Relaxed structures from a DFT study of interstitial H near the interface of HfO2/SiO2 on Si0.5Ge0.5(001) strained to Si

They can include metastable forms and reference structures, such as a clean host or a free molecule. Learned potentials proposed many of the starting structures, and made any amorphous part.

A periodic cell (Ge40H5Hf33O130Si82, net moment 1 μB), relaxed in r2SCAN:
290
Lattice="10.8885 0 0 0 10.8885 0 1.0953 -0.3708 38.3968" pbc="T T T"
O 8.33 8.142 0.039
Si 4.045 3.886 0.139
Si 9.481 9.289 0.121
Si 2.004 7.074 0.221
Si 4.068 9.454 0.215
Si 1.613 1.755 0.259
Si 7.236 6.981 0.337
Si 7.504 1.827 0.411
Si 9.142 3.631 0.425
Si 0.24 8.13 1.401
Si 2.856 0.108 1.477
Si 5.668 2.793 1.506
Ge 5.627 8.24 1.524
Si 8.499 0.064 1.552
Si 3.039 5.503 1.568
Ge 0.094 2.811 1.672
Si 8.337 5.427 1.669
Si 4.276 1.43 2.865
Si 9.818 6.806 2.894
Ge 1.561 9.53 2.87
Ge 7.043 9.623 2.924
Ge 1.569 4.212 2.979
Ge 4.335 6.853 3.015
Ge 9.767 1.333 3.102
Ge 6.945 4.112 3.052
Si 8.457 8.194 4.236
Si 5.612 0.092 4.286
Si 2.937 2.76 4.301
Si 2.941 8.233 4.343
Ge 0.278 -0.037 4.441
Si 8.37 2.754 4.409
Si 0.191 5.51 4.408
Ge 5.646 5.503 4.492
Ge 7.161 6.887 5.733
Si 4.288 9.64 5.684
Ge 1.629 1.418 5.802
Ge 6.997 1.377 5.757
Ge 4.21 4.101 5.807
Si 9.73 4.111 5.788
Ge 1.594 6.861 5.77
Ge 9.699 9.514 5.785
Si 5.839 8.425 6.919
Si 2.967 0.02 7.189
Si 8.378 0.042 7.169
Ge 5.625 2.737 7.192
Si 11.042 2.715 7.178
Si 2.852 5.444 7.207
Si 8.399 5.464 7.196
Ge 11.081 8.166 7.219
H 4.94 7.454 7.808
Ge 4.268 1.381 8.637
Si 9.701 1.362 8.579
Ge 1.518 4.071 8.587
Ge 7 4.121 8.604
Ge 1.583 9.555 8.607
Ge 7.058 9.578 8.592
Ge 9.702 6.805 8.653
Si 4.003 6.531 8.9
Ge 5.661 0.012 10.04
Si 11.003 -0.03 9.973
Si 8.335 2.692 9.978
Si 2.936 2.792 10.008
Si 8.345 8.182 10.035
Si 5.597 5.371 10.084
Ge 11.068 5.427 10.072
Si 2.88 8.165 10.062
Ge 1.542 1.353 11.256
Ge 9.61 4.058 11.424
Ge 6.962 6.799 11.411
Ge 4.296 9.504 11.432
Ge 7.018 1.381 11.51
Si 4.285 4.059 11.504
Ge 1.532 6.845 11.486
Si 9.667 9.53 11.455
Si 2.917 0.07 12.671
Ge 11.035 2.627 12.719
Si 2.956 5.493 12.832
Si 8.287 5.451 12.84
Si 8.32 -0.06 12.922
Si 5.605 2.699 12.931
Ge 5.655 8.155 12.933
Si 11.003 8.18 12.855
Ge 1.538 4.058 14.034
Ge 1.6 9.593 14.059
Si 4.23 1.276 14.204
Si 9.661 6.8 14.206
Ge 9.73 1.271 14.266
Ge 6.953 4.104 14.337
Ge 4.185 6.852 14.389
Ge 7.018 9.509 14.494
Si 2.622 2.493 15.393
Si 10.889 5.205 15.373
Si 0.529 0.178 15.534
Si 8.694 2.962 15.51
Si 3.244 8.76 15.548
Si 5.036 10.4 15.552
Si 5.819 5.753 15.671
Si 8.229 7.814 15.793
O 1.538 1.396 15.947
O 9.812 4.085 15.975
O 7.011 6.778 16.111
H 0.756 5.852 16.467
O 3.084 3.292 16.733
O 8.157 2.196 16.847
H 5.278 -0.019 16.948
O 11.193 10.254 16.943
O 2.475 8.651 17.022
O 5.097 5.394 17.083
O 8.925 8.052 17.27
Si 1.279 9.347 17.893
Si 2.601 3.349 18.279
O 6.484 3.552 18.258
O 10.035 5.883 18.33
Si 7.863 2.71 18.352
O 1.078 3.951 18.388
Si 5.308 4.636 18.483
Si 9.791 7.474 18.526
O 11.226 8.219 18.567
O 9.242 3.443 18.836
O 2.687 1.861 18.883
O 3.824 4.177 18.983
Si 10.519 4.467 18.976
O 1.967 10.228 19.063
O 7.454 1.485 19.297
O 5.932 5.576 19.644
Si 2.081 0.745 19.864
O 9.005 7.724 19.954
O 0.585 1.281 20.228
O 6.685 10.059 20.314
O 10.755 4.718 20.546
Si 7.549 0.535 20.585
O 9.146 0.253 20.763
Si 6.405 5.183 21.145
O 2.954 0.582 21.209
Si 10.404 1.03 21.387
O 7.853 4.527 21.398
Si 9.217 7.985 21.547
Hf 6.02 8.793 21.648
O 5.31 4.144 21.779
O 6.408 6.656 21.847
O 10.395 8.943 21.895
O 7.098 1.203 21.977
O 3.28 5.751 21.992
O 10.045 2.413 22.232
Hf 9.74 4.461 22.153
O 4.166 8.227 22.204
O 9.344 6.575 22.403
O 7.883 8.569 22.384
O 2.871 3.139 22.503
Si 3.912 4.359 22.526
O 1.569 7.686 22.478
O 11.051 0.272 22.667
Si 3.035 7.179 22.695
O 5.41 10.275 22.906
Hf 3.171 1.03 23.122
Hf 0.711 9.226 23.445
O 11.314 4.811 23.47
O 2.601 9.949 23.614
Hf 7.609 6.637 23.663
Hf 6.599 0.846 23.865
O 4.926 1.959 23.912
O 1.607 1.806 24.06
O 6.493 5.008 24.144
O 3.861 4.597 24.182
Hf 10.453 1.533 24.289
O 8.428 1.979 24.334
O 8.882 4.863 24.276
O 3.37 7.205 24.371
O 5.903 7.618 24.363
Hf 1.865 3.822 24.498
Hf 4.457 9.191 24.452
O 11.485 7.824 24.984
Hf 10.454 6.029 25.059
O 8.758 7.455 25.113
O 10.655 10.594 25.06
O 6.24 10.145 25.22
Hf 7.525 3.605 25.335
Hf 5.063 5.923 25.307
O 3.737 0.335 25.377
O 11.02 3.072 25.583
O 1.404 5.477 25.791
O 6.603 1.669 25.874
Hf 4.565 2.2 26.046
O 2.738 3.005 26.223
O 5.611 4.011 26.255
Hf 2.178 7.315 26.332
O 3.738 8.77 26.354
O 6.725 6.271 26.643
O 3.784 6.023 26.831
O 8.622 9.77 26.847
O 9.814 5.994 26.933
Hf 6.838 -0.246 27.084
Hf 8.322 7.587 27.107
Hf 10.542 10.415 27.114
O 1.476 0.772 27.17
O 8.021 3.757 27.226
O 1.303 9.117 27.19
Hf 3.041 10.472 27.225
O 9.946 1.45 27.353
Hf 0.963 2.712 27.481
O 4.713 0.886 27.673
O 6.517 8.811 27.877
Hf 6.535 4.915 28.212
O 9.998 7.947 28.34
O 1.967 6.901 28.392
O 7.29 1.132 28.515
O 10.414 3.912 28.523
O 2.266 3.791 28.64
Hf 8.901 2.494 28.697
O 4.929 3.666 28.774
Hf 3.403 5.471 28.813
O 8.047 6.173 28.869
Hf 9.98 5.854 29.071
O 5.25 6.385 29.168
O 2.793 9.72 29.186
O 10.643 10.334 29.198
Hf 0.859 8.512 29.298
Hf 5.624 1.881 29.525
O 0.952 1.866 29.666
O 7.325 3.472 29.722
Hf 5.794 8.324 29.709
O 5.436 10.481 29.977
O 3.755 1.505 30.216
O 11.093 6.938 30.434
Hf 2.384 2.969 30.519
O 9.305 1.883 30.592
O 2.934 5.113 30.7
O 7.411 8.204 30.686
Hf 3.632 10.361 30.836
Hf 10.926 0.491 30.905
O 9.563 4.67 31.051
O 4.427 8.467 31.202
O 0.947 9.362 31.207
O 5.876 2.51 31.555
Hf 7.955 3.247 31.712
O 1.973 0.859 31.921
O 1.081 3.69 31.965
Si 10.602 4.505 32.268
Si 7.739 8.406 32.255
O 3.525 3.38 32.39
O 7.105 4.932 32.394
O 9.199 7.846 32.524
Hf 11.192 7.869 32.46
O 9.906 0.097 32.596
O 2.42 7.213 32.575
O 7.487 9.954 32.625
Si 4.858 2.604 32.831
Hf 2.538 5.185 32.776
O 7.828 1.708 32.942
O 11.26 5.813 32.938
O 3.242 9.839 33.011
O 6.526 7.594 33.072
Si 8.431 0.249 33.236
O 4.29 1.119 33.203
Si 2.777 0.477 33.307
O 4.753 5.945 33.26
Hf 4.085 7.952 33.27
O 9.784 3.583 33.364
Si 6.403 5.941 33.41
O 5.467 3.327 34.16
O 11.229 8.724 34.248
O 1.954 0.778 34.627
O 2.463 5.204 34.737
O 7.215 5.846 34.823
O 8.281 0.071 34.86
Si 10.008 3.437 35.027
O 3.444 7.623 35.127
O 11.531 2.881 35.371
O 8.807 2.52 35.562
O 3.509 2.551 35.636
O 9.676 4.922 35.559
O 9.291 7.475 35.559
Si 1.982 1.96 35.747
Si 5.136 2.812 35.689
Si 10.789 8.146 35.681
O 6.216 1.581 35.832
Si 8.525 6.062 35.775
Si 2.472 6.459 35.754
Si 7.828 1.252 35.866
O 11.854 6.986 36.05
O 5.467 3.822 36.928
O 10.849 9.232 36.92
O 1.896 1.267 37.21
O 2.911 5.894 37.215
O 7.928 5.97 37.283
O 8.171 0.791 37.366
H 5.777 9.642 37.377
H 10.718 3.682 37.491
O 4.059 7.953 38.178
O 3.957 2.396 38.384

A periodic cell (Ge40H5Hf33O130Si82, charge +1), relaxed in r2SCAN:
290
Lattice="10.8885 0 0 0 10.8885 0 1.0953 -0.3708 38.3968" pbc="T T T"
O 2.847 2.742 0.028
O 8.322 8.117 0.077
Si 9.473 9.263 0.123
Si 4.041 3.849 0.15
Si 1.997 7.046 0.209
Si 4.05 9.441 0.218
Si 1.595 1.73 0.262
Si 7.221 6.955 0.333
Si 7.495 1.794 0.405
Si 9.126 3.607 0.425
Si 0.235 8.103 1.401
Si 2.834 0.083 1.492
Si 5.651 2.726 1.523
Ge 5.613 8.22 1.516
Si 8.49 0.038 1.557
Si 3.033 5.48 1.564
Ge 0.075 2.786 1.673
Si 8.313 5.398 1.671
Si 4.261 1.367 2.905
Si 9.812 6.768 2.887
Ge 1.539 9.509 2.88
Ge 7.017 9.599 2.924
Ge 6.934 4.063 3.044
Ge 1.564 4.184 2.968
Ge 4.307 6.855 3.009
Ge 9.75 1.311 3.105
Si 8.471 8.198 4.214
Si 5.598 0.02 4.345
Si 2.918 2.731 4.301
Si 8.357 2.722 4.42
Si 0.183 5.475 4.402
Si 2.909 8.212 4.358
Ge 5.57 5.432 4.454
Ge 0.252 10.832 4.452
Ge 7.319 6.604 5.554
Ge 1.611 1.404 5.805
Ge 6.976 1.356 5.769
Ge 4.171 4.064 5.828
Si 9.755 4.058 5.786
Ge 1.563 6.839 5.764
Ge 9.678 9.497 5.808
Si 4.232 9.583 5.762
H 6.545 7.658 6.6
Si 2.931 0.033 7.213
Si 8.343 0.025 7.18
Ge 5.612 2.723 7.202
Si 11.068 2.712 7.201
Si 8.454 5.382 7.236
Si 2.879 5.494 7.203
Ge 11.077 8.16 7.224
Si 5.42 8.386 7.409
Si 9.687 1.364 8.583
Ge 1.534 4.117 8.594
Ge 6.979 4.107 8.619
Si 4.216 6.786 8.646
Ge 1.552 9.568 8.623
Ge 4.248 1.395 8.657
Ge 9.689 6.828 8.663
Ge 7.021 9.616 8.669
Si 10.99 -0.008 9.987
Si 8.335 2.704 9.991
Si 2.928 2.824 10.017
Si 5.597 5.457 10.027
Si 2.913 8.189 10.018
Ge 5.647 0.075 10.103
Ge 11.06 5.447 10.08
Si 8.339 8.203 10.064
Ge 1.536 1.379 11.258
Ge 9.612 4.072 11.433
Ge 6.962 6.815 11.425
Ge 4.288 9.522 11.444
Ge 7.033 1.423 11.544
Si 4.287 4.124 11.474
Ge 1.565 6.86 11.458
Si 9.673 9.552 11.468
Si 2.91 0.096 12.671
Ge 11.037 2.646 12.729
Si 2.962 5.522 12.843
Si 8.292 5.468 12.848
Si 11.039 8.199 12.833
Si 8.326 -0.04 12.94
Si 5.611 2.768 12.916
Ge 5.659 8.181 12.941
Ge 1.542 4.083 14.035
Ge 1.602 9.62 14.061
Si 4.232 1.321 14.179
Si 9.68 6.826 14.19
Ge 9.735 1.295 14.278
Ge 6.954 4.135 14.352
Ge 4.192 6.887 14.399
Ge 7.022 9.535 14.503
Si 2.628 2.52 15.395
Si 10.892 5.231 15.375
Si 0.531 0.197 15.543
Si 8.694 2.982 15.522
Si 5.042 10.449 15.541
Si 3.251 8.799 15.551
Si 5.823 5.785 15.684
Si 8.249 7.841 15.793
O 1.553 1.41 15.93
O 9.811 4.112 15.961
O 7.032 6.8 16.09
H 0.764 5.881 16.462
O 3.089 3.315 16.73
H 5.285 0.044 16.93
O 8.166 2.205 16.85
O 11.198 10.275 16.946
O 2.483 8.684 17.017
O 5.101 5.439 17.091
O 8.946 8.07 17.261
Si 1.287 9.371 17.903
O 6.49 3.58 18.218
Si 2.606 3.369 18.282
O 10.046 5.9 18.318
Si 7.863 2.731 18.357
O 1.082 3.97 18.377
Si 5.316 4.658 18.485
Si 9.803 7.488 18.531
O 11.238 8.233 18.561
O 9.246 3.465 18.824
O 2.692 1.879 18.875
O 3.832 4.197 18.976
Si 10.524 4.486 18.98
O 1.977 10.252 19.062
O 7.436 1.52 19.307
O 5.948 5.587 19.645
Si 2.092 0.768 19.872
O 9.011 7.738 19.948
O 0.596 1.302 20.229
O 6.689 10.077 20.309
O 10.76 4.736 20.545
Si 7.551 0.552 20.587
O 9.154 0.278 20.736
O 2.97 0.6 21.208
Si 6.414 5.195 21.152
Si 10.407 1.046 21.383
O 7.861 4.535 21.393
Si 9.222 7.999 21.546
Hf 6.025 8.811 21.651
O 5.317 4.155 21.777
O 6.417 6.671 21.847
O 10.405 8.954 21.88
O 7.112 1.209 21.984
O 3.287 5.761 21.988
O 10.049 2.428 22.228
Hf 9.745 4.474 22.16
O 4.173 8.237 22.201
O 9.347 6.589 22.398
O 7.891 8.587 22.381
O 2.879 3.148 22.502
Si 3.918 4.37 22.527
O 1.577 7.697 22.472
O 11.046 0.281 22.662
Si 3.042 7.189 22.693
O 5.411 10.29 22.907
Hf 3.18 1.04 23.128
Hf 0.716 9.235 23.439
O 11.321 4.823 23.469
O 2.604 9.96 23.61
Hf 7.614 6.651 23.666
Hf 6.606 0.855 23.873
O 4.934 1.97 23.918
O 1.61 1.814 24.055
O 6.5 5.02 24.143
O 3.866 4.609 24.182
Hf 10.457 1.541 24.287
O 8.433 1.99 24.335
O 8.889 4.873 24.271
O 3.375 7.215 24.369
O 5.908 7.629 24.364
Hf 1.871 3.831 24.497
Hf 4.46 9.2 24.453
O 11.491 7.831 24.979
Hf 10.46 6.036 25.061
O 8.765 7.462 25.115
O 10.66 10.602 25.057
O 6.244 10.152 25.221
Hf 7.531 3.614 25.336
Hf 5.068 5.933 25.307
O 3.74 0.343 25.377
O 11.024 3.081 25.581
O 1.409 5.483 25.792
O 6.609 1.676 25.88
Hf 4.571 2.208 26.052
O 2.742 3.012 26.222
O 5.616 4.019 26.253
Hf 2.182 7.322 26.33
O 3.742 8.777 26.354
O 6.73 6.274 26.644
O 3.788 6.03 26.831
O 8.628 9.772 26.849
O 9.817 5.995 26.934
Hf 6.843 -0.246 27.085
Hf 8.326 7.59 27.109
Hf 10.547 10.422 27.109
O 1.479 0.778 27.171
O 8.024 3.758 27.23
O 1.304 9.12 27.19
Hf 3.044 10.478 27.225
O 9.95 1.455 27.352
Hf 0.963 2.717 27.475
O 4.716 0.888 27.677
O 6.525 8.81 27.88
Hf 6.535 4.916 28.211
O 9.999 7.944 28.346
O 1.966 6.902 28.392
O 7.294 1.13 28.519
O 10.416 3.912 28.528
O 2.267 3.79 28.64
Hf 8.902 2.494 28.697
O 4.931 3.66 28.769
Hf 3.401 5.473 28.808
O 8.049 6.17 28.872
Hf 9.981 5.854 29.071
O 5.249 6.383 29.169
O 2.794 9.718 29.185
O 10.646 10.334 29.196
Hf 0.859 8.512 29.296
Hf 5.625 1.878 29.523
O 0.952 1.865 29.671
O 7.322 3.467 29.726
Hf 5.796 8.32 29.707
O 5.435 10.473 29.976
O 3.758 1.501 30.223
O 11.092 6.938 30.441
Hf 2.387 2.965 30.516
O 9.302 1.879 30.596
O 2.936 5.112 30.7
O 7.411 8.195 30.691
Hf 3.632 10.356 30.834
Hf 10.926 0.489 30.902
O 9.559 4.662 31.062
O 4.429 8.461 31.207
O 0.949 9.36 31.207
O 5.879 2.5 31.562
Hf 7.954 3.238 31.709
O 1.974 0.855 31.926
O 1.084 3.689 31.967
Si 10.604 4.499 32.273
Si 7.736 8.402 32.258
O 3.528 3.379 32.393
O 7.105 4.922 32.404
O 9.196 7.845 32.537
Hf 11.187 7.864 32.451
O 9.908 0.087 32.597
O 2.418 7.21 32.579
O 7.482 9.951 32.626
Si 4.857 2.599 32.833
Hf 2.537 5.182 32.766
O 11.257 5.81 32.943
O 7.833 1.706 32.958
O 3.246 9.835 33.018
O 6.526 7.588 33.078
Si 8.433 0.242 33.232
O 4.288 1.121 33.223
Si 2.778 0.471 33.308
O 4.751 5.939 33.263
Hf 4.084 7.949 33.264
O 9.795 3.572 33.376
Si 6.4 5.935 33.409
O 5.462 3.32 34.172
O 11.231 8.707 34.257
O 1.953 0.769 34.632
O 2.457 5.188 34.736
O 7.209 5.837 34.83
O 8.288 0.055 34.86
Si 10.009 3.424 35.03
O 3.445 7.612 35.135
O 11.53 2.87 35.398
O 8.814 2.505 35.583
O 9.672 4.905 35.576
O 9.29 7.458 35.581
O 3.51 2.535 35.668
Si 5.136 2.791 35.69
Si 2.472 6.445 35.744
Si 10.79 8.126 35.681
O 6.218 1.563 35.838
Si 1.98 1.946 35.751
Si 8.52 6.046 35.772
Si 7.831 1.235 35.858
O 11.859 6.976 36.075
O 10.837 9.211 36.934
O 5.47 3.784 36.952
O 1.889 1.244 37.218
O 2.914 5.87 37.211
O 7.918 5.95 37.286
O 8.16 0.765 37.367
H 5.763 9.636 37.388
H 10.711 3.675 37.503
O 4.043 7.939 38.193

A periodic cell (Ge40H5Hf33O130Si82, charge +1), relaxed in r2SCAN:
290
Lattice="10.8885 0 0 0 10.8885 0 1.0953 -0.3708 38.3968" pbc="T T T"
O 2.84 2.732 0.024
O 8.306 8.114 0.07
Si 9.458 9.259 0.127
Si 4.03 3.843 0.151
Si 1.962 7.027 0.221
Si 4.028 9.416 0.201
Si 1.583 1.724 0.253
Si 7.201 6.956 0.329
Si 7.481 1.794 0.41
Si 9.11 3.605 0.421
Si 0.199 8.089 1.423
Si 2.82 0.066 1.463
Si 5.643 2.734 1.532
Ge 5.598 8.221 1.518
Si 8.474 0.033 1.56
Si 3.02 5.471 1.565
Ge 0.059 2.779 1.663
Si 8.286 5.393 1.663
Si 4.249 1.34 2.871
Si 9.738 6.776 2.907
Ge 1.533 9.502 2.87
Ge 7.013 9.593 2.935
Ge 1.541 4.179 2.958
Ge 4.31 6.831 3.007
Ge 9.74 1.309 3.103
Ge 6.917 4.077 3.061
Si 2.894 2.686 4.248
Si 5.58 0.016 4.335
Si 2.931 8.219 4.337
Si 8.38 8.159 4.285
Si 8.346 2.724 4.414
Si 0.132 5.466 4.37
Ge 0.247 10.822 4.439
Ge 5.623 5.489 4.484
Ge 4.201 4.008 5.718
Ge 1.506 6.873 5.697
Ge 1.606 1.389 5.794
Ge 6.97 1.353 5.763
Si 9.709 4.085 5.788
Ge 7.072 6.859 5.823
Ge 9.67 9.492 5.788
Si 4.264 9.554 5.773
Si 2.648 5.254 6.956
Si 2.954 0.022 7.194
Si 8.362 0.03 7.169
Ge 5.611 2.732 7.197
Si 11.036 2.701 7.175
Si 8.4 5.446 7.202
Ge 11.066 8.163 7.229
Si 5.676 8.253 7.172
H 3.674 6.087 7.849
Ge 4.269 1.377 8.641
Si 9.692 1.357 8.583
Ge 1.501 4.057 8.619
Ge 7.002 4.117 8.602
Ge 1.571 9.568 8.603
Ge 7.055 9.573 8.615
Ge 9.695 6.806 8.658
Si 4.51 7.044 8.815
Si 11.015 -0.008 9.98
Si 8.347 2.707 9.982
Si 2.966 2.809 10.011
Si 2.93 8.238 10.047
Ge 5.689 0.046 10.055
Si 5.672 5.449 10.075
Ge 11.075 5.454 10.079
Si 8.38 8.21 10.055
Ge 1.558 1.382 11.256
Ge 9.628 4.073 11.43
Ge 7.049 1.407 11.521
Si 4.304 4.13 11.478
Ge 7.026 6.836 11.455
Ge 1.602 6.851 11.454
Ge 4.328 9.559 11.461
Si 9.703 9.554 11.467
Si 2.936 0.118 12.683
Ge 11.053 2.647 12.723
Si 11.072 8.199 12.826
Si 8.349 -0.039 12.935
Si 5.638 2.761 12.903
Si 2.986 5.522 12.853
Si 8.337 5.473 12.87
Ge 5.684 8.188 12.947
Ge 1.557 4.08 14.033
Ge 1.632 9.621 14.056
Si 4.261 1.335 14.191
Si 9.725 6.834 14.205
Ge 9.756 1.296 14.276
Ge 6.978 4.131 14.347
Ge 4.218 6.892 14.403
Ge 7.047 9.541 14.508
Si 2.647 2.524 15.398
Si 10.922 5.228 15.388
Si 0.553 0.195 15.537
Si 8.715 2.981 15.525
Si 5.067 10.455 15.548
Si 3.276 8.805 15.556
Si 5.849 5.782 15.681
Si 8.274 7.845 15.795
O 1.577 1.405 15.926
O 9.83 4.113 15.963
O 7.064 6.793 16.081
H 0.802 5.859 16.48
O 3.093 3.325 16.734
H 5.31 0.049 16.937
O 8.185 2.205 16.852
O 11.215 10.272 16.938
O 2.502 8.688 17.018
O 5.123 5.441 17.088
O 8.96 8.076 17.267
Si 1.302 9.373 17.902
O 6.502 3.579 18.214
Si 2.615 3.375 18.288
O 10.059 5.904 18.319
Si 7.876 2.732 18.359
O 1.092 3.976 18.387
Si 5.331 4.66 18.484
Si 9.817 7.492 18.536
O 11.254 8.236 18.56
O 9.256 3.469 18.826
O 2.702 1.885 18.879
O 3.845 4.204 18.974
Si 10.533 4.491 18.987
O 1.989 10.258 19.059
O 7.447 1.521 19.308
O 5.963 5.587 19.644
Si 2.101 0.772 19.875
O 9.023 7.742 19.951
O 0.603 1.303 20.229
O 6.695 10.079 20.31
Si 7.559 0.553 20.589
O 10.765 4.743 20.551
O 9.161 0.279 20.739
O 2.976 0.602 21.211
Si 6.42 5.197 21.155
Si 10.414 1.048 21.385
O 7.866 4.535 21.397
Si 9.227 8.002 21.55
Hf 6.029 8.814 21.654
O 5.319 4.159 21.776
O 6.422 6.673 21.847
O 10.409 8.959 21.885
O 7.117 1.211 21.986
O 3.289 5.763 21.989
O 10.054 2.43 22.229
Hf 9.749 4.476 22.166
O 4.176 8.238 22.197
O 9.35 6.591 22.4
O 7.895 8.589 22.382
O 2.883 3.15 22.503
Si 3.921 4.373 22.528
O 1.58 7.7 22.473
O 11.055 0.285 22.664
Si 3.045 7.192 22.693
O 5.415 10.292 22.909
Hf 3.184 1.043 23.132
Hf 0.72 9.237 23.444
O 11.325 4.826 23.472
O 2.609 9.962 23.612
Hf 7.617 6.654 23.669
Hf 6.609 0.857 23.875
O 4.937 1.973 23.92
O 1.614 1.818 24.059
O 6.503 5.024 24.143
O 3.869 4.612 24.182
Hf 10.461 1.543 24.29
O 8.436 1.992 24.336
O 8.892 4.875 24.273
O 3.379 7.219 24.369
O 5.911 7.632 24.363
Hf 1.875 3.834 24.501
Hf 4.463 9.204 24.457
O 11.494 7.832 24.981
Hf 10.462 6.038 25.065
O 8.768 7.464 25.118
O 10.662 10.603 25.058
O 6.247 10.155 25.223
Hf 7.533 3.617 25.338
Hf 5.071 5.936 25.308
O 3.742 0.345 25.379
O 11.026 3.083 25.583
O 1.411 5.485 25.796
O 6.612 1.678 25.881
Hf 4.574 2.21 26.056
O 2.745 3.014 26.224
O 5.618 4.022 26.252
Hf 2.185 7.324 26.334
O 3.744 8.78 26.357
O 6.732 6.276 26.645
O 3.79 6.033 26.832
O 9.818 5.996 26.937
O 8.629 9.773 26.851
Hf 6.844 -0.245 27.089
Hf 8.326 7.591 27.113
Hf 10.548 10.423 27.112
O 1.48 0.779 27.171
O 8.025 3.761 27.231
O 1.306 9.122 27.192
Hf 3.045 10.48 27.228
O 9.949 1.457 27.352
Hf 0.963 2.719 27.479
O 4.718 0.888 27.678
O 6.525 8.811 27.882
Hf 6.536 4.917 28.213
O 9.999 7.945 28.348
O 1.969 6.904 28.394
O 7.294 1.131 28.521
O 10.416 3.913 28.529
O 2.267 3.79 28.642
Hf 8.902 2.495 28.699
O 4.931 3.66 28.766
Hf 3.402 5.472 28.811
O 8.048 6.172 28.873
Hf 9.98 5.854 29.075
O 5.249 6.383 29.171
O 2.793 9.72 29.188
O 10.645 10.335 29.196
Hf 0.859 8.512 29.299
Hf 5.624 1.88 29.525
O 0.949 1.866 29.67
O 7.321 3.468 29.726
Hf 5.793 8.322 29.71
O 5.434 10.475 29.978
O 3.756 1.503 30.222
O 11.092 6.937 30.442
Hf 2.383 2.966 30.518
O 9.301 1.88 30.598
O 2.933 5.112 30.701
O 7.408 8.197 30.691
Hf 3.632 10.358 30.837
Hf 10.923 0.489 30.904
O 9.557 4.665 31.06
O 4.426 8.463 31.211
O 0.943 9.361 31.21
O 5.875 2.502 31.562
Hf 7.951 3.24 31.712
O 1.971 0.855 31.923
O 1.079 3.689 31.968
Si 10.599 4.501 32.273
Si 7.732 8.402 32.259
O 3.523 3.378 32.393
O 7.098 4.924 32.398
O 9.191 7.843 32.536
Hf 11.183 7.865 32.455
O 9.903 0.088 32.598
O 2.412 7.212 32.583
O 7.479 9.951 32.629
Si 4.853 2.599 32.833
Hf 2.533 5.183 32.768
O 11.253 5.811 32.945
O 7.829 1.706 32.957
O 3.239 9.836 33.021
O 6.519 7.589 33.077
Si 8.429 0.243 33.235
O 4.283 1.12 33.219
Si 2.772 0.473 33.307
O 4.743 5.939 33.259
Hf 4.077 7.949 33.271
O 9.785 3.576 33.374
Si 6.393 5.936 33.404
O 5.456 3.321 34.171
O 11.222 8.712 34.258
O 1.943 0.773 34.626
O 2.452 5.183 34.737
O 7.201 5.836 34.824
O 8.283 0.057 34.863
Si 9.998 3.427 35.03
O 3.44 7.602 35.141
O 11.52 2.874 35.393
O 8.804 2.506 35.582
O 9.662 4.907 35.575
O 9.28 7.461 35.577
Si 1.97 1.95 35.746
O 3.501 2.536 35.663
Si 5.127 2.792 35.689
Si 2.461 6.438 35.748
Si 10.781 8.127 35.682
O 6.209 1.562 35.834
Si 8.509 6.049 35.769
Si 7.822 1.236 35.86
O 11.847 6.972 36.066
O 10.832 9.207 36.938
O 5.46 3.783 36.953
O 1.876 1.246 37.21
O 2.882 5.855 37.218
O 7.9 5.955 37.28
O 8.145 0.769 37.37
H 5.735 9.591 37.359
H 10.694 3.667 37.497
O 4.009 7.917 38.201
